Relaxed structures: Pmmn Cu3Al(001) on P-6m2 WC(11-20)

2 cells of Cu3Al(001) on 3 of WC(11-20), with [010] along [1-100]; the film is strained by +1.8% and −1.3% in the plane and +0.2% along its normal. The learned potential PET-MAD placed the film on the substrate, for up to three pairs of terminations. DFT then relaxed up to 6 Å on each side of the interface, with the rest of the substrate held and the rest of the film rigid, and the same atoms of each slab alone.

The interface (12 Al, 24 C, 36 Cu and 24 W atoms), relaxed in r2SCAN+rVV10:
96
Lattice="0 5.0315 0 -8.4986 0 0 0 0 38.4" pbc="T T F"
C -7.081 0.961 7.439
C -4.248 0.961 7.439
C -1.415 0.961 7.439
W -5.666 2.423 7.407
W -2.833 2.423 7.407
W 0 2.423 7.407
W -5.665 0.006 8.704
W -2.832 0.006 8.704
W 0.001 0.006 8.704
C -7.083 3.365 8.735
C -4.25 3.365 8.735
C -1.417 3.365 8.735
C -7.084 0.836 10.205
C -4.251 0.836 10.205
C -1.418 0.836 10.205
W -5.666 2.526 10.205
W -2.833 2.526 10.205
W 0 2.526 10.205
W -8.498 0 11.649
W -5.665 0 11.649
W -2.832 0 11.649
C -7.084 3.351 11.654
C -4.252 3.351 11.654
C -1.419 3.351 11.654
C -7.085 0.846 13.097
C -4.249 0.849 13.089
C -1.414 0.846 13.097
W -5.668 2.522 13.11
W -2.832 2.522 13.11
W 0 2.521 13.113
W -5.67 0.016 14.532
W -2.829 0.016 14.532
W 0 0.017 14.554
C -7.091 3.362 14.566
C -4.25 3.363 14.557
C -1.408 3.362 14.566
C -7.1 0.863 16.012
C -4.25 0.885 15.954
C -1.399 0.863 16.012
W -5.675 2.536 16.036
W -2.824 2.536 16.036
W 0 2.543 16.051
W -5.61 0.002 17.336
W -2.889 0.002 17.336
C -7.073 3.497 17.395
C -4.25 3.452 17.354
C -1.426 3.497 17.395
W 0 0.015 17.471
Al -6.469 2.125 18.878
Al -2.031 2.125 18.878
Cu -4.25 3.475 19.493
Cu -6.614 4.64 19.494
Cu -1.886 4.641 19.494
Cu -4.25 0.945 19.675
Cu -0.001 0.973 19.992
Cu -0.001 3.322 20.042
Cu -6.342 0.886 21.449
Cu -2.159 0.886 21.449
Cu -6.31 3.316 21.386
Cu -2.191 3.316 21.385
Cu -4.251 2.123 22.037
Al -4.251 4.643 22.032
Al -0.002 4.638 22.146
Cu -0.002 2.116 22.193
Al -6.357 2.111 23.619
Al -2.145 2.112 23.619
Cu -6.362 4.613 23.612
Cu -2.14 4.613 23.612
Cu -4.251 0.851 24.374
Cu -0.002 0.851 24.374
Cu -4.251 3.359 24.374
Cu -0.002 3.359 24.374
Cu -6.376 0.843 25.809
Cu -2.126 0.843 25.809
Cu -6.376 3.366 25.809
Cu -2.126 3.366 25.809
Cu -4.251 2.103 26.557
Cu -0.002 2.103 26.557
Al -4.251 4.62 26.556
Al -0.002 4.62 26.556
Al -6.376 2.104 28.03
Al -2.127 2.104 28.03
Cu -6.376 4.619 28.054
Cu -2.127 4.619 28.054
Cu -4.253 0.846 28.748
Cu -0.003 0.846 28.748
Cu -4.25 3.361 28.748
Cu -0.001 3.361 28.748
Cu -6.374 0.848 30.291
Cu -2.125 0.848 30.291
Cu -6.373 3.355 30.291
Cu -2.124 3.355 30.291
Cu -8.497 2.102 30.894
Cu -4.248 2.102 30.894
Al -4.25 4.618 30.942
Al -0.001 4.618 30.942

The strained slab of Pmmn Cu3Al(001) alone (12 Al and 36 Cu atoms), relaxed in r2SCAN+rVV10:
48
Lattice="0 5.0315 0 -8.4986 0 0 0 0 25.6" pbc="T T F"
Al -6.379 2.57 6.95
Al -2.13 2.57 6.95
Cu -6.377 0.054 6.998
Cu -2.128 0.054 6.998
Cu -4.253 1.306 7.6
Cu -0.004 1.306 7.6
Cu -4.253 3.831 7.6
Cu -0.004 3.831 7.6
Cu -6.377 1.313 9.144
Cu -2.128 1.313 9.144
Cu -6.379 3.829 9.144
Cu -2.129 3.829 9.144
Cu -4.253 2.571 9.836
Cu -0.003 2.571 9.836
Al -4.253 0.056 9.859
Al -0.004 0.056 9.859
Cu -6.377 0.055 11.333
Cu -2.128 0.055 11.333
Al -6.377 2.572 11.334
Al -2.127 2.572 11.334
Cu -4.253 1.318 12.082
Cu -0.003 1.318 12.082
Cu -4.253 3.826 12.082
Cu -0.003 3.826 12.082
Cu -6.377 1.311 13.517
Cu -2.128 1.311 13.517
Cu -6.377 3.834 13.517
Cu -2.128 3.834 13.517
Al -4.253 0.056 14.264
Al -0.003 0.056 14.264
Cu -4.253 2.571 14.265
Cu -0.003 2.571 14.265
Al -6.378 2.572 15.738
Al -2.129 2.572 15.738
Cu -6.378 0.055 15.762
Cu -2.128 0.055 15.762
Cu -4.254 1.314 16.456
Cu -0.005 1.314 16.456
Cu -4.252 3.828 16.456
Cu -0.003 3.828 16.456
Cu -6.376 1.315 17.999
Cu -2.126 1.315 17.999
Cu -6.375 3.822 17.999
Cu -2.126 3.822 17.999
Cu -4.25 2.57 18.602
Cu 0 2.57 18.602
Al -4.252 0.054 18.65
Al -0.002 0.054 18.65

The interface (12 Al, 24 C, 36 Cu and 24 W atoms), relaxed in r2SCAN+rVV10:
96
Lattice="0 5.0315 0 -8.4986 0 0 0 0 38.4" pbc="T T F"
C -7.081 0.961 7.427
C -4.248 0.961 7.427
C -1.415 0.961 7.427
W -5.666 2.423 7.394
W -2.833 2.423 7.394
W 0 2.423 7.394
W -5.665 0.006 8.691
W -2.832 0.006 8.691
W 0.001 0.006 8.691
C -7.083 3.365 8.722
C -4.25 3.365 8.722
C -1.417 3.365 8.722
C -7.084 0.836 10.192
C -4.251 0.836 10.192
C -1.418 0.836 10.192
W -5.666 2.526 10.192
W -2.833 2.526 10.192
W 0 2.526 10.192
W -8.498 0 11.636
W -5.665 0 11.636
W -2.832 0 11.636
C -7.084 3.351 11.641
C -4.252 3.351 11.641
C -1.419 3.351 11.641
C -7.085 0.839 13.088
C -4.25 0.841 13.078
C -1.414 0.839 13.088
W -5.667 2.514 13.095
W -2.833 2.514 13.095
W -0.001 2.513 13.099
W -5.669 -0.001 14.521
W -2.831 0 14.521
W 0 0.004 14.549
C -7.087 3.35 14.547
C -1.413 3.35 14.547
C -4.25 3.354 14.534
C -4.25 0.851 15.949
C -7.1 0.845 16.018
C -1.401 0.845 16.018
W -5.674 2.516 16.009
W -2.826 2.517 16.009
W -0.001 2.523 16.029
C -4.25 3.432 17.338
C -7.077 3.481 17.315
C -1.425 3.481 17.315
W -5.642 4.995 17.343
W -2.859 4.996 17.343
W -0.001 5.012 17.496
Al -4.26 2.073 18.929
Cu -6.549 3.403 19.284
Cu -1.968 3.401 19.282
Cu -6.48 0.946 19.459
Cu -2.038 0.945 19.463
Cu -4.259 4.643 19.887
Al -0.01 2.143 20.032
Cu -0.011 4.69 20.174
Cu -6.354 2.231 21.509
Cu -2.169 2.231 21.509
Al -6.342 4.71 21.552
Al -2.181 4.709 21.553
Cu -4.262 0.949 22.208
Cu -4.262 3.457 22.243
Cu -0.013 0.935 22.304
Cu -0.013 3.453 22.306
Cu -6.366 0.975 23.718
Cu -2.158 0.975 23.718
Cu -6.374 3.47 23.733
Cu -2.15 3.47 23.733
Al -4.262 2.22 24.504
Al -0.013 2.22 24.504
Cu -4.262 4.736 24.491
Cu -0.013 4.736 24.491
Al -6.387 4.736 25.942
Al -2.138 4.736 25.942
Cu -6.387 2.22 25.956
Cu -2.138 2.22 25.956
Cu -4.263 0.959 26.699
Cu -0.013 0.959 26.699
Cu -4.263 3.481 26.697
Cu -0.013 3.481 26.697
Cu -6.388 0.954 28.174
Cu -2.138 0.954 28.174
Cu -6.387 3.485 28.174
Cu -2.138 3.485 28.174
Al -4.262 2.22 28.882
Al -0.013 2.22 28.882
Cu -4.263 4.734 28.868
Cu -0.014 4.734 28.868
Cu -6.388 2.217 30.426
Cu -2.139 2.217 30.426
Al -6.39 4.734 30.518
Al -2.141 4.734 30.518
Cu -4.266 0.967 31.027
Cu -0.017 0.967 31.027
Cu -4.266 3.468 31.026
Cu -0.016 3.468 31.026

The strained slab of Pmmn Cu3Al(001) alone (12 Al and 36 Cu atoms), relaxed in r2SCAN+rVV10:
48
Lattice="0 5.0315 0 -8.4986 0 0 0 0 25.6" pbc="T T F"
Cu -6.39 0.911 6.965
Cu -2.141 0.911 6.965
Cu -6.39 3.454 6.965
Cu -2.141 3.454 6.965
Al -4.265 2.182 7.509
Al -0.016 2.182 7.509
Cu -4.265 4.698 7.572
Cu -0.016 4.698 7.572
Cu -6.389 2.183 9.127
Cu -2.139 2.183 9.127
Al -6.389 4.699 9.103
Al -2.139 4.699 9.103
Cu -4.264 0.926 9.835
Cu -0.014 0.926 9.835
Cu -4.264 3.44 9.835
Cu -0.014 3.44 9.835
Cu -6.388 0.928 11.307
Cu -2.139 0.928 11.307
Cu -6.388 3.438 11.307
Cu -2.139 3.438 11.307
Al -4.263 2.183 12.08
Al -0.014 2.183 12.08
Cu -4.263 4.699 12.067
Cu -0.014 4.699 12.067
Cu -6.388 2.183 13.531
Cu -2.139 2.183 13.531
Al -6.388 4.699 13.518
Al -2.139 4.699 13.518
Cu -4.263 0.922 14.275
Cu -0.014 0.922 14.275
Cu -4.264 3.444 14.273
Cu -0.014 3.444 14.273
Cu -6.389 0.917 15.749
Cu -2.139 0.917 15.749
Cu -6.388 3.449 15.75
Cu -2.139 3.449 15.75
Cu -4.264 4.697 16.444
Cu -0.015 4.697 16.444
Al -4.263 2.183 16.458
Al -0.014 2.183 16.458
Cu -6.389 2.18 18.002
Cu -2.14 2.18 18.002
Al -6.391 4.697 18.094
Al -2.142 4.697 18.094
Cu -4.267 0.931 18.603
Cu -0.018 0.931 18.603
Cu -4.267 3.432 18.602
Cu -0.017 3.432 18.602
